Relaxed crystal structures

Mg30ZnFeO32 (P4/mmm), relaxed in r2SCAN+U:
{"group": "P4/mmm", "cell": {"a": 8.419, "c": 8.431}, "sites": [["Mg", "1a", 0, 0, 0], ["Mg", "1c", 0.5, 0.5, 0], ["Mg", "2e", 0, 0.5, 0.5], ["Mg", "2f", 0, 0.5, 0], ["Mg", "4j", 0.25, 0.25, 0], ["Mg", "4k", 0.2493, 0.2493, 0.5], ["Mg", "8s", 0.25, 0, 0.25], ["Mg", "8t", 0.25, 0.5, 0.2495], ["Zn", "1b", 0, 0, 0.5], ["Fe", "1d", 0.5, 0.5, 0.5], ["O", "2g", 0, 0, 0.2471], ["O", "2h", 0.5, 0.5, 0.2434], ["O", "4i", 0, 0.5, 0.2497], ["O", "4l", 0.25, 0, 0], ["O", "4m", 0.2525, 0, 0.5], ["O", "4n", 0.2491, 0.5, 0], ["O", "4o", 0.2466, 0.5, 0.5], ["O", "8r", 0.25, 0.25, 0.2505]]}

MgFe2O4 (R-3m), relaxed in r2SCAN+U:
{"group": "R-3m", "cell": {"a": 3.213, "c": 26.451}, "sites": [["Mg", "3a", 0, 0, 0], ["Fe", "6c", 0, 0, 0.225], ["O", "6c", 0, 0, 0.2935], ["O", "6c", 0, 0, 0.1272]]}

MgFeO2 (Amm2), relaxed in r2SCAN+U:
{"group": "Amm2", "cell": {"a": 4.34, "b": 3.436, "c": 6.161}, "sites": [["Mg", "2a", 0, 0, 0], ["Fe", "2b", 0.5, 0, 0.3247], ["O", "2a", 0, 0, 0.3309], ["O", "2b", 0.5, 0, 0.0088]]}

Fe2O3 (Pbca), relaxed in r2SCAN+U:
{"group": "Pbca", "cell": {"a": 14.81, "b": 5.06, "c": 5.341}, "sites": [["Fe", "8c", 0.9284, 0.4983, 0.8089], ["Fe", "8c", 0.8193, 0.504, 0.2571], ["O", "8c", 0.7968, 0.355, 0.8831], ["O", "8c", 0.8759, 0.8009, 0.0353], ["O", "8c", 0.95, 0.3494, 0.1666]]}

MgFe2O4 (Cmcm), relaxed in r2SCAN:
{"group": "Cmcm", "cell": {"a": 2.886, "b": 9.558, "c": 9.808}, "sites": [["Mg", "4c", 0, 0.384, 0.25], ["Fe", "8f", 0, 0.1317, 0.0766], ["O", "4b", 0, 0.5, 0], ["O", "4c", 0, 0.037, 0.25], ["O", "8f", 0, 0.2281, 0.6154]]}

Fe2O3 (Pbca), relaxed in r2SCAN:
{"group": "Pbca", "cell": {"a": 14.754, "b": 5.014, "c": 5.324}, "sites": [["Fe", "8c", 0.9289, 0.4971, 0.8096], ["Fe", "8c", 0.8186, 0.5064, 0.2629], ["O", "8c", 0.7966, 0.353, 0.8831], ["O", "8c", 0.8759, 0.8018, 0.0388], ["O", "8c", 0.9508, 0.3481, 0.1674]]}
